Relaxed surfaces of Ir3Si (Cmcm)

Miller indices refer to the conventional cell with roughly a = 3.9 Å, b = 15.4 Å, c = 3.9 Å. A slab's termination, or an adsorbate's site, needn't be the most stable one. Unless it was free, the lattice is the bulk crystal's, which may come from another functional.

A (131) slab (36 Ir and 12 Si atoms), relaxed in RPBE:
48
Lattice="8.7982 0 0 1.8621 11.1499 0 0 0 21.7093" pbc="T T F"
Si 4.674 1.47 7.743
Si 5.605 7.045 7.743
Ir 7.099 1.278 8.078
Ir 8.03 6.853 8.078
Ir 2.593 0.328 8.382
Ir 3.027 3.182 8.366
Ir 3.524 5.903 8.382
Ir 3.958 8.757 8.366
Ir 0.982 4.927 8.63
Ir 1.913 10.502 8.63
Ir 0.715 2.084 8.701
Ir 1.646 7.659 8.701
Si 7.593 3.693 8.806
Si 8.524 9.268 8.806
Ir 6.083 5.458 9.487
Ir 7.014 11.033 9.487
Ir 5.494 2.724 9.623
Ir 6.425 8.299 9.623
Si 3.954 4.451 10.24
Si 4.885 10.026 10.24
Ir 1.288 0.548 10.811
Ir 1.835 3.296 10.838
Ir 2.219 6.123 10.811
Ir 2.766 8.871 10.838
Ir 7.894 2.279 10.871
Ir 8.441 5.027 10.898
Ir 8.825 7.854 10.871
Ir 9.372 10.602 10.898
Si 5.775 1.124 11.469
Si 6.706 6.699 11.469
Ir 4.235 2.851 12.087
Ir 5.167 8.426 12.087
Ir 3.646 0.117 12.222
Ir 4.577 5.692 12.222
Si 2.136 1.882 12.904
Si 3.067 7.456 12.904
Ir 9.014 3.491 13.008
Ir 9.945 9.066 13.008
Ir 8.747 0.648 13.08
Ir 9.678 6.223 13.08
Ir 6.702 2.393 13.344
Ir 7.136 5.247 13.327
Ir 7.633 7.968 13.344
Ir 8.067 10.822 13.327
Ir 2.631 4.297 13.632
Ir 3.562 9.871 13.632
Si 5.055 4.105 13.966
Si 5.986 9.68 13.966

A (131) slab with H added as an adsorbate (1 H, 36 Ir and 12 Si atoms), relaxed in RPBE with the first 28 atoms held:
49
Lattice="8.7982 0 0 1.8621 11.1499 0 0 0 21.7093" pbc="T T F"
Si 4.674 1.47 6.493
Si 5.605 7.045 6.493
Ir 7.099 1.278 6.828
Ir 8.03 6.853 6.828
Ir 2.593 0.328 7.132
Ir 3.027 3.182 7.116
Ir 3.524 5.903 7.132
Ir 3.958 8.757 7.116
Ir 0.982 4.927 7.38
Ir 1.913 10.502 7.38
Ir 0.715 2.084 7.451
Ir 1.646 7.659 7.451
Si 7.593 3.693 7.556
Si 8.524 9.268 7.556
Ir 6.083 5.458 8.237
Ir 7.014 11.033 8.237
Ir 5.494 2.724 8.373
Ir 6.425 8.299 8.373
Si 3.954 4.451 8.99
Si 4.885 10.026 8.99
Ir 1.288 0.548 9.561
Ir 7.894 2.279 9.621
Ir 1.835 3.296 9.588
Ir 8.441 5.027 9.648
Ir 2.219 6.123 9.561
Ir 8.825 7.854 9.621
Ir 2.766 8.871 9.588
Ir 9.372 10.602 9.648
Si 5.761 1.135 10.22
Si 6.7 6.695 10.217
Ir 5.172 8.432 10.832
Ir 4.219 2.863 10.852
Ir 3.646 0.117 10.973
Ir 4.58 5.695 10.972
Si 2.133 1.883 11.649
Si 3.073 7.46 11.658
Ir 8.747 0.65 11.826
Ir 9.028 3.483 11.752
Ir 9.688 6.244 11.837
Ir 9.939 9.07 11.76
Ir 6.704 2.394 12.092
Ir 7.143 5.253 12.081
Ir 7.63 7.966 12.09
Ir 8.065 10.825 12.074
Ir 3.555 9.857 12.38
Ir 2.61 4.315 12.498
Si 5.074 4.117 12.701
Si 5.982 9.679 12.719
H 2.556 4.214 14.074

A (131) slab with H added as an adsorbate (1 H, 36 Ir and 12 Si atoms), relaxed in RPBE with the first 28 atoms held:
49
Lattice="8.7982 0 0 1.8621 11.1499 0 0 0 21.7093" pbc="T T F"
Si 4.674 1.47 6.493
Si 5.605 7.045 6.493
Ir 7.099 1.278 6.828
Ir 8.03 6.853 6.828
Ir 2.593 0.328 7.132
Ir 3.027 3.182 7.116
Ir 3.524 5.903 7.132
Ir 3.958 8.757 7.116
Ir 0.982 4.927 7.38
Ir 1.913 10.502 7.38
Ir 0.715 2.084 7.451
Ir 1.646 7.659 7.451
Si 7.593 3.693 7.556
Si 8.524 9.268 7.556
Ir 6.083 5.458 8.237
Ir 7.014 11.033 8.237
Ir 5.494 2.724 8.373
Ir 6.425 8.299 8.373
Si 3.954 4.451 8.99
Si 4.885 10.026 8.99
Ir 1.288 0.548 9.561
Ir 7.894 2.279 9.621
Ir 1.835 3.296 9.588
Ir 8.441 5.027 9.648
Ir 2.219 6.123 9.561
Ir 8.825 7.854 9.621
Ir 2.766 8.871 9.588
Ir 9.372 10.602 9.648
Si 6.703 6.698 10.222
Si 5.8 1.108 10.255
Ir 4.24 2.843 10.822
Ir 5.161 8.422 10.837
Ir 3.643 0.113 10.963
Ir 4.571 5.691 10.976
Si 3.054 7.452 11.646
Si 2.132 1.871 11.654
Ir 8.746 0.661 11.826
Ir 9.004 3.496 11.755
Ir 9.651 6.228 11.822
Ir 9.939 9.062 11.764
Ir 7.124 5.224 12.068
Ir 7.624 7.975 12.091
Ir 6.689 2.426 12.154
Ir 8.038 10.787 12.158
Ir 2.616 4.282 12.351
Ir 3.552 9.885 12.367
Si 5.023 4.103 12.731
Si 5.959 9.676 12.732
H 6.154 1.047 13.201

A (131) slab with OH added as an adsorbate (1 H, 36 Ir, 1 O and 12 Si atoms), relaxed in RPBE with the first 28 atoms held:
50
Lattice="8.7982 0 0 1.8621 11.1499 0 0 0 21.7093" pbc="T T F"
Si 4.674 1.47 6.493
Si 5.605 7.045 6.493
Ir 7.099 1.278 6.828
Ir 8.03 6.853 6.828
Ir 2.593 0.328 7.132
Ir 3.027 3.182 7.116
Ir 3.524 5.903 7.132
Ir 3.958 8.757 7.116
Ir 0.982 4.927 7.38
Ir 1.913 10.502 7.38
Ir 0.715 2.084 7.451
Ir 1.646 7.659 7.451
Si 7.593 3.693 7.556
Si 8.524 9.268 7.556
Ir 6.083 5.458 8.237
Ir 7.014 11.033 8.237
Ir 5.494 2.724 8.373
Ir 6.425 8.299 8.373
Si 3.954 4.451 8.99
Si 4.885 10.026 8.99
Ir 1.288 0.548 9.561
Ir 7.894 2.279 9.621
Ir 1.835 3.296 9.588
Ir 8.441 5.027 9.648
Ir 2.219 6.123 9.561
Ir 8.825 7.854 9.621
Ir 2.766 8.871 9.588
Ir 9.372 10.602 9.648
Si 5.743 1.115 10.213
Si 6.679 6.725 10.22
Ir 4.241 2.86 10.836
Ir 5.131 8.457 10.891
Ir 3.615 0.121 11.032
Ir 4.585 5.683 10.973
Si 2.162 1.913 11.706
Si 3.059 7.419 11.666
Ir 9.942 9.053 11.745
Ir 8.8 0.676 11.837
Ir 9.021 3.489 11.755
Ir 9.691 6.211 11.827
Ir 6.709 2.391 12.079
Ir 7.14 5.249 12.068
Ir 7.647 7.939 12.1
Ir 8.12 10.87 12.082
Ir 2.642 4.287 12.416
Ir 3.435 9.791 12.497
Si 5.066 4.101 12.727
Si 6.133 9.698 12.682
O 5.195 9.831 14.128
H 5.135 9.015 14.657

A (131) slab with OH added as an adsorbate (1 H, 36 Ir, 1 O and 12 Si atoms), relaxed in RPBE with the first 28 atoms held:
50
Lattice="8.7982 0 0 1.8621 11.1499 0 0 0 21.7093" pbc="T T F"
Si 4.674 1.47 6.493
Si 5.605 7.045 6.493
Ir 7.099 1.278 6.828
Ir 8.03 6.853 6.828
Ir 2.593 0.328 7.132
Ir 3.027 3.182 7.116
Ir 3.524 5.903 7.132
Ir 3.958 8.757 7.116
Ir 0.982 4.927 7.38
Ir 1.913 10.502 7.38
Ir 0.715 2.084 7.451
Ir 1.646 7.659 7.451
Si 7.593 3.693 7.556
Si 8.524 9.268 7.556
Ir 6.083 5.458 8.237
Ir 7.014 11.033 8.237
Ir 5.494 2.724 8.373
Ir 6.425 8.299 8.373
Si 3.954 4.451 8.99
Si 4.885 10.026 8.99
Ir 1.288 0.548 9.561
Ir 7.894 2.279 9.621
Ir 1.835 3.296 9.588
Ir 8.441 5.027 9.648
Ir 2.219 6.123 9.561
Ir 8.825 7.854 9.621
Ir 2.766 8.871 9.588
Ir 9.372 10.602 9.648
Si 5.771 1.108 10.203
Si 6.7 6.715 10.202
Ir 5.165 8.433 10.839
Ir 4.255 2.857 10.892
Ir 3.656 0.111 10.969
Ir 4.583 5.693 11.035
Si 2.123 1.847 11.616
Ir 8.953 3.458 11.746
Si 3.071 7.465 11.668
Ir 8.733 0.648 11.827
Ir 9.632 6.33 11.799
Ir 9.926 9.072 11.761
Ir 7.143 5.272 12.043
Ir 6.669 2.371 12.083
Ir 2.489 4.343 12.122
Ir 7.597 8.005 12.088
Ir 8.052 10.823 12.084
Ir 3.548 9.872 12.374
Si 5.957 9.699 12.743
Si 5.095 4.122 12.783
O 4.787 4.244 14.424
H 5.257 3.61 14.99
